Relaxed surfaces of HfN (P63/mmc)

Miller indices refer to the conventional cell with roughly a = 3.2 Å, c = 15.7 Å. A slab's termination, or an adsorbate's site, needn't be the most stable one. Unless it was free, the lattice is the bulk crystal's, which may come from another functional.

A (10-10) slab (24 Hf and 24 N atoms), relaxed in PBEsol:
48
Lattice="3.1606 0 0 0 15.8312 0 0 0 28.6859" pbc="T T F"
Hf 0 11.873 7.794
N 1.58 10.471 8.435
N 1.58 13.276 8.435
Hf 0 9.297 9.461
Hf 0 14.45 9.461
N 1.58 0.002 10.201
N 1.58 7.913 10.201
Hf 1.58 11.873 10.341
Hf 0 1.195 11.205
Hf 0 6.72 11.205
N 0 10.508 11.209
N 0 13.239 11.209
N 1.58 2.533 12.004
N 1.58 5.383 12.004
Hf 1.58 9.248 12.133
Hf 1.58 14.499 12.133
Hf 0 3.958 12.817
N 0 0.021 12.941
N 0 7.895 12.941
Hf 0 11.873 13.074
Hf 1.58 1.302 13.901
Hf 1.58 6.614 13.901
N 1.58 10.534 13.98
N 1.58 13.213 13.98
N 0 2.618 14.706
N 0 5.297 14.706
Hf 0 9.218 14.785
Hf 0 14.529 14.785
Hf 1.58 3.958 15.612
N 1.58 7.936 15.745
N 1.58 15.81 15.745
Hf 1.58 11.873 15.869
Hf 0 1.333 16.553
Hf 0 6.583 16.553
N 0 10.449 16.682
N 0 13.298 16.682
N 1.58 2.593 17.477
N 1.58 5.323 17.477
Hf 1.58 9.111 17.481
Hf 1.58 14.636 17.481
Hf 0 3.958 18.345
N 0 7.918 18.485
N 0 15.829 18.485
Hf 1.58 1.381 19.224
Hf 1.58 6.534 19.224
N 0 2.556 20.251
N 0 5.36 20.251
Hf 1.58 3.958 20.892

A (10-11) slab (24 Hf and 24 N atoms), relaxed in PBEsol with the first 24 atoms held:
48
Lattice="3.1606 0 0 1.5803 16.0661 0 0 0 28.7025" pbc="T T F"
Hf 1.58 5.417 11.763
Hf 3.161 10.767 11.762
N 3.161 1.31 11.979
N 3.161 4.003 12.445
N 1.58 9.265 12.429
N 3.161 14.667 12.437
N 1.58 11.959 12.894
Hf 1.58 2.501 13.111
Hf 3.161 7.851 13.11
Hf 1.58 15.806 13.56
N 1.58 6.401 13.785
Hf 3.161 13.062 14.011
Hf 3.161 4.951 14.461
Hf 1.58 10.301 14.46
N 1.58 0.843 14.676
N 1.58 3.537 15.142
N 3.161 8.799 15.126
N 1.58 14.201 15.134
N 3.161 11.492 15.591
Hf 3.161 2.035 15.808
Hf 1.58 7.385 15.807
Hf 3.161 15.34 16.257
N 3.161 5.935 16.482
Hf 1.58 12.595 16.708
N 1.58 12.794 7.838
Hf 3.161 13.821 8.659
Hf 1.58 11.203 9.191
N 3.161 9.672 9.64
N 1.58 15.182 9.74
N 3.16 12.406 10.219
Hf 1.58 8.341 10.493
Hf 1.58 0.114 10.937
N 3.161 6.817 11.004
Hf 1.58 13.526 11.352
Hf 1.58 4.502 17.127
Hf 3.161 9.738 17.095
N 3.161 0.361 17.377
N 3.161 3.089 17.837
N 1.58 8.341 17.888
N 3.161 13.737 17.863
Hf 3.161 6.853 18.417
Hf 1.58 1.582 18.46
Hf 1.58 14.93 18.879
N 1.58 5.489 19.236
Hf 3.161 3.997 19.75
N 3.161 15.934 20.084
N 1.58 2.654 20.554
Hf 3.161 1.152 20.952

A (20-21) slab (48 Hf and 48 N atoms), relaxed in PBEsol with the first 54 atoms held:
96
Lattice="3.1606 0 0 1.5803 31.7806 0 0 0 29.6536" pbc="T T F"
Hf 1.58 8.802 11.817
N 1.58 31.309 11.931
Hf 3.161 22.035 12.045
Hf 3.161 3.472 12.272
Hf 1.58 14.071 12.273
N 3.161 25.926 12.382
N 3.161 7.415 12.613
N 1.58 17.961 12.609
N 3.161 28.649 12.617
N 1.58 20.684 12.844
Hf 1.58 0.759 12.954
Hf 3.161 11.358 12.954
Hf 1.58 24.575 13.181
N 3.161 15.301 13.295
Hf 1.58 6.027 13.409
Hf 3.161 19.244 13.636
Hf 1.58 29.843 13.636
N 1.58 9.918 13.745
N 3.161 1.953 13.973
N 1.58 12.641 13.981
N 3.161 23.187 13.977
N 3.161 4.676 14.208
Hf 1.58 16.531 14.317
Hf 3.161 27.13 14.318
Hf 3.161 8.566 14.544
N 3.161 31.073 14.658
Hf 1.58 21.8 14.773
Hf 1.58 3.236 14.999
Hf 3.161 13.835 15
N 1.58 25.69 15.109
N 1.58 7.179 15.34
N 3.161 17.725 15.336
N 1.58 28.413 15.344
N 3.161 20.449 15.571
Hf 3.161 0.523 15.681
Hf 1.58 11.122 15.681
Hf 3.161 24.339 15.908
N 1.58 15.065 16.022
Hf 3.161 5.792 16.136
Hf 1.58 19.008 16.363
Hf 3.161 29.607 16.363
N 3.161 9.682 16.472
N 1.58 1.717 16.7
N 3.161 12.405 16.708
N 1.58 22.951 16.704
N 1.58 4.44 16.935
Hf 3.161 16.295 17.044
Hf 1.58 26.894 17.045
Hf 1.58 8.331 17.271
N 1.58 30.838 17.385
Hf 3.161 21.564 17.5
Hf 3.161 3 17.726
Hf 1.58 13.599 17.727
N 3.161 25.454 17.836
Hf 3.161 11.808 7.757
N 1.58 10.34 8.267
N 1.58 13.161 8.516
Hf 3.161 27.571 9.121
Hf 3.161 9.063 9.18
Hf 3.161 14.27 9.636
N 1.58 26.108 9.639
N 1.58 7.613 9.825
N 1.58 28.93 9.874
Hf 1.58 11.586 10.269
N 1.58 15.593 10.513
Hf 3.161 24.82 10.553
Hf 3.161 6.32 10.764
N 3.161 10.14 11.011
Hf 3.161 30.027 10.999
N 3.161 12.886 11.249
N 1.58 23.352 11.166
N 1.58 4.873 11.41
Hf 1.58 27.355 11.631
Hf 3.161 16.68 11.659
N 3.161 6.997 18.146
N 1.58 17.47 18.065
N 3.161 28.235 18.096
N 1.58 20.217 18.303
Hf 1.58 0.3 18.374
Hf 1.58 24.023 18.552
Hf 1.58 5.531 18.782
N 3.161 14.745 18.818
Hf 3.161 18.766 19.047
Hf 1.58 29.484 19.02
N 3.161 1.509 19.409
N 3.161 22.762 19.498
N 3.161 4.279 19.746
Hf 1.58 16.08 19.682
Hf 1.58 21.302 20.13
N 3.161 30.576 20.128
Hf 1.58 2.795 20.326
N 3.161 17.194 20.801
N 3.161 20.016 21.044
Hf 3.161 0.242 21.089
Hf 1.58 18.551 21.555
N 1.58 1.335 21.818
